Relaxed structures: P212121 GeF2(011) on F-43m GaN(110)

1 cell of GeF2(011) on 3 of GaN(110), with [100] along [001]; the film is strained by +2.0% and +1.0% in the plane and −0.8% along its normal. The learned potential PET-MAD placed the film on the substrate, for up to three pairs of terminations. DFT then relaxed up to 6 Å on each side of the interface, with the rest of the substrate held and the rest of the film rigid, and the same atoms of each slab alone.

The interface (40 F, 36 Ga, 20 Ge and 36 N atoms), relaxed in r2SCAN+rVV10:
132
Lattice="0 4.4965 0 -9.5386 0 0 0 0 53.76" pbc="T T F"
N -9.536 3.362 7.054
N -6.356 3.362 7.054
N -3.177 3.362 7.054
Ga -7.947 2.466 7.282
Ga -4.767 2.466 7.282
Ga -1.588 2.466 7.282
Ga -9.537 0.015 8.612
Ga -6.357 0.015 8.612
Ga -3.177 0.015 8.612
N -7.947 1.116 8.652
N -4.768 1.116 8.652
N -1.588 1.116 8.652
N -6.358 3.382 10.236
N -3.179 3.382 10.236
N 0.001 3.382 10.236
Ga -7.948 2.258 10.264
Ga -4.768 2.258 10.264
Ga -1.589 2.258 10.264
Ga -6.359 0 11.829
Ga -3.179 0 11.829
Ga 0 0 11.829
N -7.949 1.124 11.829
N -4.769 1.124 11.829
N -1.59 1.124 11.829
Ga -7.949 2.248 13.419
Ga -4.769 2.248 13.419
Ga -1.59 2.248 13.419
N -6.359 3.372 13.419
N -3.179 3.372 13.419
N 0 3.372 13.419
Ga -6.359 0 15.009
Ga -3.179 0 15.009
Ga 0 0 15.009
N -7.949 1.124 15.009
N -4.769 1.124 15.009
N -1.59 1.124 15.009
Ga -7.949 2.248 16.599
Ga -4.769 2.248 16.599
Ga -1.59 2.248 16.599
N -6.359 3.372 16.599
N -3.179 3.372 16.599
N 0 3.372 16.599
Ga -6.359 0 18.189
Ga -3.179 0 18.189
Ga 0 0 18.189
N -7.949 1.124 18.189
N -4.769 1.124 18.189
N -1.59 1.124 18.189
Ga -4.777 2.243 19.787
Ga -1.594 2.246 19.778
Ga -7.95 2.252 19.768
N -6.357 3.371 19.768
N -3.186 3.368 19.779
N -0.009 3.369 19.765
Ga -9.535 0.007 21.337
N -7.954 1.129 21.334
N -4.774 1.126 21.397
N -1.606 1.121 21.377
Ga -6.375 4.495 21.353
Ga -3.194 4.495 21.353
N -6.361 3.356 22.924
N -0.024 3.361 22.909
Ga -7.961 2.233 22.975
Ga -4.796 2.254 22.999
Ga -1.591 2.272 22.952
N -3.195 3.375 22.97
Ga -9.508 0.074 24.399
Ga -6.445 0.067 24.448
Ga -3.162 0.099 24.443
N -7.982 1.08 24.465
N -4.791 1.082 24.643
N -1.574 1.171 24.583
F -6.31 3.15 25.722
F -0.167 3.347 25.875
F -2.806 3.456 25.907
Ge -1.432 1.97 26.405
Ge -4.993 1.94 26.463
F -6.445 0.832 26.903
F -8.911 0.712 28.068
Ge -7.472 4.201 28.411
F -4.094 0.328 28.588
F -2.443 2.279 29.406
F -6.74 0.925 29.537
Ge -4.422 1.712 29.705
Ge -1.749 3.769 30.534
F -0.035 2.978 30.836
F -4.475 0.321 31.149
F -6.954 3.104 31.517
Ge -8.176 1.759 31.806
F -2.523 2.736 31.831
F -1.234 0.483 32.789
Ge -5.08 3.944 32.812
F -6.305 0.758 33.112
F -8.531 2.43 33.535
F -3.706 0.864 33.588
Ge -2.022 1.687 33.933
Ge -8.462 3.958 34.998
F -1.834 0.223 35.387
F -6.755 3.204 35.398
F -4.099 3.058 35.755
Ge -5.403 1.759 36.059
F -9.289 2.736 36.083
F -8 0.483 37.042
Ge -2.308 3.944 37.065
F -3.533 0.758 37.364
F -0.933 0.864 37.84
F -5.759 2.43 37.788
Ge -8.788 1.687 38.186
Ge -5.689 3.958 39.251
F -8.6 0.223 39.639
F -3.983 3.204 39.65
F -1.327 3.058 40.008
Ge -2.631 1.759 40.311
F -6.517 2.736 40.335
F -5.228 0.483 41.294
Ge -9.074 3.944 41.317
F -0.76 0.758 41.616
F -2.995 2.502 42.022
F -7.669 0.896 42.128
Ge -6.007 1.68 42.448
Ge -2.76 4.045 43.493
F -1.141 3.295 43.785
F -5.817 0.185 43.98
F -7.878 3.105 44.452
F -3.557 2.753 44.726
Ge -9.197 1.685 44.85
F -2.244 0.613 45.58
Ge -6.393 3.904 45.608
F -7.523 0.858 45.9
F -0.086 2.539 46.336
F -4.683 0.975 46.405
Ge -3.131 1.93 46.509

The strained slab of P212121 GeF2(011) alone (40 F and 20 Ge atoms), relaxed in r2SCAN+rVV10:
60
Lattice="0 4.4965 0 -9.5386 0 0 0 0 33.6" pbc="T T F"
Ge -4.508 4.264 6.92
F -2.94 3.339 7.043
F -7.484 0.369 7.112
F -0.103 3.251 7.513
Ge -1.222 1.802 7.817
F -5.372 2.937 7.866
Ge -7.971 4.064 8.609
F -4.073 0.6 8.693
F -9.257 1.007 8.957
F -1.778 2.564 9.441
F -6.491 1.151 9.63
Ge -4.863 1.905 9.904
Ge -1.668 4.089 10.979
F -4.609 0.361 11.363
F -9.525 3.31 11.363
F -6.865 3.176 11.764
Ge -8.147 1.89 12.03
F -2.494 2.868 12.054
F -1.205 0.614 13.013
Ge -5.051 4.075 13.036
F -6.276 0.889 13.335
F -3.676 0.995 13.811
F -8.502 2.561 13.759
Ge -1.993 1.818 14.157
Ge -8.433 4.09 15.222
F -1.805 0.355 15.61
F -6.726 3.336 15.621
F -4.07 3.19 15.979
Ge -5.374 1.89 16.282
F -9.26 2.868 16.306
F -7.971 0.614 17.265
Ge -2.279 4.075 17.288
F -3.503 0.889 17.587
F -5.73 2.561 18.011
F -0.904 0.995 18.063
Ge -8.759 1.818 18.409
Ge -5.66 4.09 19.474
F -8.571 0.355 19.862
F -3.953 3.336 19.873
F -1.298 3.19 20.231
Ge -2.602 1.89 20.534
F -6.488 2.868 20.558
F -5.199 0.614 21.517
Ge -9.045 4.075 21.54
F -0.731 0.889 21.84
F -2.966 2.633 22.245
F -7.64 1.027 22.352
Ge -5.978 1.812 22.672
Ge -2.731 4.176 23.717
F -1.112 3.426 24.009
F -5.788 0.317 24.203
F -7.848 3.236 24.675
F -3.528 2.885 24.95
Ge -9.168 1.817 25.073
F -2.215 0.745 25.803
Ge -6.364 4.035 25.832
F -7.494 0.989 26.124
F -4.654 1.106 26.628
F -0.057 2.67 26.559
Ge -3.102 2.062 26.732
